Relaxed point defects in MgSnP2 (I-42d)

Each is one defect in a periodic cell, named by the atoms that it adds and removes. Nearby atoms may have rearranged, and its site needn't be the most stable one. Unless it was free, the lattice is the bulk crystal's, which may come from another functional.

One interstitial H atom (HMg8P16Sn8, net moment 1 μB), relaxed in r2SCAN with the lattice free:
33
Lattice="5.9089 5.9079 -0.0067 5.9199 -5.9189 -0.0348 -17.7027 -0.0109 -11.5114" pbc="T T T"
P -10.316 1.487 -10.186
P -10.365 -4.415 -10.096
P -13.325 -1.454 -10.114
P -7.45 -1.453 -10.149
Mg -5.901 -2.965 -8.803
Sn -8.889 0.037 -8.703
Sn -2.966 0.005 -8.718
Mg -5.938 2.979 -8.662
P -4.44 -1.508 -7.33
P -1.45 1.481 -7.33
P -4.466 4.511 -7.256
P -7.411 1.465 -7.235
Sn -5.926 -0.066 -5.89
Mg -2.919 3.029 -5.909
Mg -2.955 -2.937 -5.816
Sn -0.012 0.042 -5.829
H -3.253 0.541 -5.34
P -4.252 1.295 -4.591
P -1.445 -1.456 -4.377
P 1.431 1.519 -4.381
P -1.492 4.476 -4.369
Sn -0.011 -2.905 -2.869
Mg -2.948 -0.052 -2.859
Mg 2.942 0.057 -2.937
Sn -0.042 2.978 -2.942
P 4.397 -4.371 -1.518
P 7.314 -1.481 -1.503
P 1.465 -1.41 -1.458
P 4.354 1.577 -1.455
Mg 5.861 -5.869 -0.056
Sn 2.935 -2.905 -0.065
Mg 5.839 0.038 -0.074
Sn 8.777 -2.93 -0.042
